Relaxed structures: amorphous Fe39Co36B25

A learned potential made each cell by melting and quenching, and DFT then relaxed it at 0 K.

A cell of the glass, with its volume free (B25Co35Fe38), relaxed in r2SCAN:
98
Lattice="9.8818 0 0 0 9.8818 0 0 0 9.8818" pbc="T T T"
Fe 9.6 2.246 0.257
B 1.4 3.513 0.293
B 0.243 6.609 0.559
B 0.971 0.533 0.988
Fe 7.52 3.348 0.965
Fe 3.357 7.351 1.009
Co 6.81 6.045 1.064
Co 0.91 8.384 1.141
B 7.409 8.139 1.17
Fe 6.528 1.189 1.338
Co 5.452 8.503 1.292
Co 2.943 4.249 1.401
Fe 3.145 0 1.711
Co 4.085 2.146 1.715
Co 0.141 4.252 1.661
Co 8.8 9.605 1.733
B 5.152 6.591 2.014
Fe 1.655 2.284 2.14
Co 1.482 6.18 2.087
Co 8.897 6.828 2.126
Fe 5.43 4.218 2.18
Co 8.871 2.027 2.497
Fe 7.994 4.49 2.939
Fe 1.008 0.197 3.128
B 1.675 4.457 3.116
Fe 2.316 8.034 3.128
Fe 5.165 0.335 3.189
B 7.398 0.528 3.151
Fe 3.667 5.823 3.166
Fe 7.251 8.391 3.206
B 3.254 1.409 3.498
B 4.907 2.436 3.461
B 0.122 5.314 3.502
B 0.482 7.093 3.571
B 9.366 8.512 3.573
Co 6.335 6.004 3.7
Co 4.921 7.897 3.706
Co 6.831 2.296 3.76
Co 0.293 3.18 4.043
Fe 3.183 3.472 3.951
Fe 8.967 0.747 4.63
Co 3.29 9.556 4.627
Co 5.533 4.032 4.734
Fe 8.65 6.516 4.655
Fe 1.786 5.919 4.773
B 3.246 7.499 4.854
Fe 1.72 1.328 5.094
B 6.671 7.683 5.089
Co 6.596 9.827 5.145
Fe 0.993 8.447 5.207
Fe 7.922 4.125 5.275
Fe 4.482 1.846 5.512
Co 4.282 5.913 5.481
Co 8.562 8.553 5.673
Co 1.942 3.475 5.895
B 3.842 4.01 6.023
Co 0.087 4.735 6.019
Co 6.685 5.941 6.129
Fe 4.865 8.421 6.094
Fe 6.882 2.174 6.259
Co 9.63 2.321 6.267
B 0.923 6.551 6.555
Co 2.661 7.815 6.843
Co 0.763 0.052 7.117
Fe 3.281 0.414 7.239
Co 8.157 0.445 7.227
B 1.615 1.896 7.214
Co 8.827 6.552 7.196
Fe 5.592 4.087 7.294
Co 5.747 0.303 7.399
Co 2.577 5.345 7.411
Co 6.918 8.113 7.405
Fe 4.801 6.482 7.621
Co 3.348 2.886 7.657
Fe 8.27 3.954 7.727
B 9.017 8.526 7.694
B 5.102 2.07 7.818
B 0.435 5.395 7.898
B 9.263 1.879 8.168
Co 0.893 3.486 8.242
Co 6.905 5.973 8.492
Fe 0.857 7.435 8.497
Fe 7.042 2.075 8.833
B 3.034 7.02 8.771
Fe 4.646 8.459 8.808
Fe 9.588 0.008 9.248
Fe 2.321 9.182 9.236
B 2.938 3.895 9.263
B 6.548 4.322 9.398
Co 7.01 9.592 9.439
Fe 2.213 1.696 9.527
Fe 8.555 7.59 9.531
Fe 4.628 0.799 9.569
Co 4.882 3.157 9.646
Fe 8.963 5.134 9.632
Fe 1.733 5.55 9.634
B 6.443 7.607 9.555
Fe 4.577 5.558 9.841

A cell of the glass, with its volume free (B25Co37Fe40), relaxed in r2SCAN:
102
Lattice="10.0388 0 0 0 10.0388 0 0 0 10.0388" pbc="T T T"
Co 0.842 7.072 0.032
Fe 7.938 4.339 0.239
Co 0.734 9.616 0.152
B 6.448 9.829 0.208
Co 9.848 2.515 0.359
Co 3.096 8.846 0.39
B 4.375 4.344 0.514
Fe 3.204 6.3 0.51
Co 8.22 9.036 0.628
B 9.434 5.942 1.129
Fe 4.814 0.675 1.242
Co 1.973 1.146 1.237
Fe 5.633 8.055 1.229
B 8.217 2.503 1.616
Fe 6.241 3.273 1.578
B 3.014 4.565 1.599
Fe 7.489 6.404 1.679
B 1.945 7.752 1.659
Fe 9.443 0.743 1.936
Fe 1.262 5.708 2.02
Co 9.904 8.054 1.964
Fe 3.881 2.782 2.053
Co 7.083 0.642 2.18
Fe 1.462 3.181 2.19
Fe 5.022 5.288 2.238
Fe 9.222 4.121 2.28
Fe 2.906 9.485 2.664
Fe 3.735 7.212 2.76
B 5.66 1.793 2.946
Co 7.775 8.438 2.994
B 5.961 6.943 3.106
B 2.169 1.421 3.304
Co 9.3 6.231 3.406
Co 7.036 4.987 3.5
Co 2.867 4.922 3.579
Co 0.739 9.822 3.569
Fe 7.654 2.607 3.659
B 0.795 4.389 3.727
Co 1.499 7.551 3.669
Fe 5.544 8.962 3.679
Co 4.1 1.055 3.804
Co 5.218 3.424 4.141
Co 8.591 0.352 4.225
Fe 0.325 2.173 4.193
Co 9.074 4.285 4.709
Co 6.371 0.902 4.816
Fe 2.768 2.889 4.84
Fe 4.931 5.948 4.802
B 2.841 6.576 4.784
Co 7.161 6.925 4.819
Fe 9.47 7.988 4.922
Co 3.589 8.429 4.928
B 7.466 8.97 5.125
Fe 2.237 0.413 5.331
Co 0.956 5.823 5.282
B 4.414 0.123 5.493
B 4.757 2.01 5.502
B 0.969 3.812 5.464
B 2.907 4.978 5.573
Fe 7.068 4.472 5.908
B 8.894 5.99 5.885
Co 8.523 2.185 5.953
Fe 9.91 0.089 6.127
Co 1.488 8.293 6.134
Fe 5.674 8.467 6.226
Fe 4.493 4.015 6.511
B 5.489 0.62 6.705
Fe 1.015 2.152 6.727
Fe 3.242 6.6 6.848
Co 7.532 0.107 6.888
Co 6.24 2.483 6.902
Co 9.678 4.238 6.937
Fe 8.019 7.677 6.899
Co 3.577 1.678 7.004
Fe 5.779 6.253 7.19
Fe 2.019 4.274 7.355
Fe 0.324 6.546 7.535
Fe 3.848 9.355 7.476
Co 1.633 0.197 7.842
Co 7.922 5.524 7.921
B 6.181 4.348 8.016
Fe 8.11 3.118 8.219
B 3.618 3.087 8.337
Co 9.374 1.127 8.383
Fe 9.496 8.766 8.387
B 0.411 3.044 8.503
Fe 2.012 8.057 8.454
Co 5.7 0.77 8.613
Co 4.027 5.008 8.638
B 2.109 5.907 8.734
Co 6.6 8.305 8.715
Fe 4.453 7.424 8.855
B 7.71 10.004 8.89
B 1.222 1.605 9.267
Fe 3.344 1.223 9.378
Co 5.413 3.053 9.354
Fe 0.154 4.876 9.431
Co 8.47 6.919 9.626
B 4.834 9.367 9.594
Co 5.994 5.703 9.828
Fe 2.233 3.532 9.857
Fe 7.462 1.66 10.031

A cell of the glass, with its volume free (B25Co35Fe38), relaxed in r2SCAN:
98
Lattice="9.8683 0 0 0 9.8683 0 0 0 9.8683" pbc="T T T"
Fe 9.174 6.37 0.091
Co 5.521 8.463 0.096
B 7.898 4.605 0.293
Fe 0.338 1.714 0.398
Fe 3.98 0.358 0.59
Fe 2.71 7.975 0.855
Fe 9.781 8.904 0.918
Co 4.055 4.365 0.994
Fe 7.876 0.527 1.06
Fe 5.835 2.081 1.28
Fe 0.952 4.344 1.326
B 2.858 5.894 1.292
Co 2.931 2.498 1.397
Fe 4.962 6.481 1.641
B 5.914 9.788 1.615
Fe 1.037 6.624 1.697
Fe 6.436 4.439 1.773
Co 7.304 8.06 1.761
Co 1.915 0.436 1.9
Fe 8.385 2.923 1.889
B 1.006 2.506 2.138
Fe 8.453 5.556 2.194
B 9.211 7.471 2.349
B 3.46 9.042 2.373
Co 4.566 1.026 2.903
B 8.706 9.102 2.859
Fe 9.682 1.078 2.963
Fe 2.497 4.714 3.145
B 6.642 2.708 3.156
Co 0.89 8.592 3.175
Fe 4.703 3.641 3.265
Fe 3.048 7.11 3.255
Fe 5.311 8.54 3.342
Fe 6.998 0.476 3.445
Fe 0.016 3.659 3.533
Fe 2.231 2.16 3.73
Co 5.964 6.288 3.766
Fe 0.381 6.04 3.966
Co 8.093 7.446 4.03
Fe 7.488 4.441 4.066
Co 3.064 9.586 4.21
B 4.04 5.459 4.342
B 1.191 0.298 4.575
B 4.038 1.778 4.693
Fe 8.175 2.229 4.764
B 1.435 3.961 4.917
Co 9.054 9.638 4.878
Co 5.855 2.465 5.061
Co 1.687 7.956 5.243
Co 3.442 3.605 5.324
Co 0.485 2.061 5.427
Fe 4.273 7.422 5.366
Co 6.578 8.329 5.561
Co 4.905 0.227 5.704
Co 5.463 4.853 5.684
Fe 2.341 5.799 5.701
Co 9.435 4.538 5.855
Co 7.504 6.062 5.902
Fe 2.586 1.324 6.018
B 7.345 3.926 6.103
Fe 9.491 7.294 6.12
B 3.097 9.057 6.28
Co 7.111 0.735 6.412
B 9.163 0.955 6.588
B 4.451 2.182 6.712
B 8.614 9.188 6.809
Co 0.935 9.574 6.755
Co 1.557 3.819 6.949
B 3.892 6.349 7.127
Co 8.631 2.713 7.229
Co 6.192 2.916 7.399
Co 4.06 4.32 7.549
Co 5.861 6.276 7.543
Co 4.773 8.357 7.486
B 2.969 2.521 7.707
Co 2.302 7.651 7.812
B 2.479 5.555 7.855
B 8.259 6.651 7.886
Co 7.168 8.349 7.863
Fe 3.493 0.451 7.954
Fe 0.955 1.795 7.959
Co 7.794 4.779 8.033
Co 0.495 5.832 7.95
Co 9.564 8.145 8.37
Co 8.672 0.5 8.587
Fe 6.092 0.594 8.614
Fe 4.505 2.407 9.132
Fe 9.639 3.791 9.119
B 3.668 8.588 9.099
Fe 1.592 9.577 9.239
Fe 2.289 3.909 9.262
Fe 5.77 4.425 9.325
Fe 4.037 6.404 9.259
B 2.475 1.683 9.44
Co 7.477 2.604 9.503
B 1.1 7.39 9.531
B 7.9 8.551 9.69
Fe 6.825 6.502 9.758

A cell of the glass, with its volume free (B25Co37Fe40), relaxed in r2SCAN:
102
Lattice="10.0435 0 0 0 10.0435 0 0 0 10.0435" pbc="T T T"
Co 6.433 0.657 0.114
Co 0.63 7.232 0.092
B 5.27 7.488 0.114
Co 4.307 4.982 0.219
Co 3.362 7.355 0.234
Co 2.155 9.379 0.292
Fe 4.069 1.532 0.512
Co 0.316 4.943 0.694
Fe 7.05 8.407 0.709
B 9.229 8.601 0.807
Co 8.294 1.92 0.911
Fe 7.949 4.297 1.306
Fe 8.558 6.638 1.332
Co 2.554 3.284 1.408
B 5.893 4.828 1.356
Fe 2.388 5.684 1.483
Fe 4.682 9.333 1.538
B 8.089 10.025 1.546
B 4.738 3.434 1.64
Co 0.114 0.282 1.66
B 0.788 8.488 1.662
Fe 5.405 6.797 2.013
Fe 0.078 2.764 2.126
Fe 2.513 0.689 2.197
Fe 6.127 1.741 2.211
Fe 2.856 7.89 2.34
B 9.55 4.974 2.491
Co 0.572 6.717 2.641
B 7.824 2.805 2.736
B 7.226 7.401 2.837
Fe 8.937 8.557 2.947
Co 3.962 4.947 3.025
Co 6.594 9.376 3.017
Co 6.273 4.181 3.205
Co 1.327 4.465 3.234
Co 4.041 2.433 3.293
B 1.919 2.485 3.344
Fe 8.619 1.056 3.431
B 0.772 1.066 3.457
Co 1.351 9.052 3.584
Co 8.387 6.032 3.778
B 4.231 6.828 3.802
Fe 4.071 9.011 4.004
Fe 8.92 3.833 4.092
Fe 2.286 6.55 4.335
Co 5.442 0.86 4.406
Co 6.09 6.716 4.411
B 7.827 7.778 4.642
B 8.071 9.481 4.64
Fe 2.65 0.972 4.747
Fe 7.003 2.55 4.731
Co 0.152 7.467 4.946
Fe 2.598 3.814 5.064
Fe 0.579 2.373 5.174
Fe 0.051 10.026 5.264
Co 0.454 4.986 5.437
Fe 4.472 5.261 5.582
Co 6.297 8.932 5.577
Co 6.779 4.681 5.697
Fe 4.743 2.83 5.816
Fe 4.195 7.546 5.84
Co 8.014 0.905 5.987
Fe 2.064 8.669 6.018
Fe 8.674 6.106 6.274
Fe 4.371 0.146 6.474
B 6.176 1.343 6.512
Co 8.554 8.507 6.496
B 1.517 0.601 6.561
Fe 8.823 3.448 6.569
Fe 2.157 5.99 6.673
Co 2.731 2.145 6.844
B 6.563 3.059 7.003
Fe 6.499 6.699 6.991
B 3.313 4.204 7.125
B 0.237 7.452 7.082
B 5.314 8.431 7.358
Co 0.045 1.601 7.533
Fe 1.206 3.717 7.537
B 3.585 8.623 7.535
B 8.754 0.086 7.624
Co 5.202 4.454 7.87
Co 6.78 9.725 7.877
Co 0.489 9.32 7.952
Co 7.606 4.595 8.131
Fe 5.072 1.747 8.234
Co 0.027 5.664 8.172
Fe 4.401 6.663 8.23
Fe 2.694 0.4 8.349
Fe 7.685 1.891 8.334
Fe 2.046 7.686 8.346
Fe 8.512 7.578 8.8
B 6.273 7.835 8.775
Co 3.285 3.141 9.017
Co 2.308 5.386 9.071
Fe 4.679 9.291 9.206
Co 9.392 3.346 9.269
Co 8.79 0.054 9.568
B 8.674 5.47 9.628
B 1.401 3.654 9.712
Co 6.608 5.967 9.796
Fe 1.039 1.592 9.913
Fe 6.149 3.255 9.851
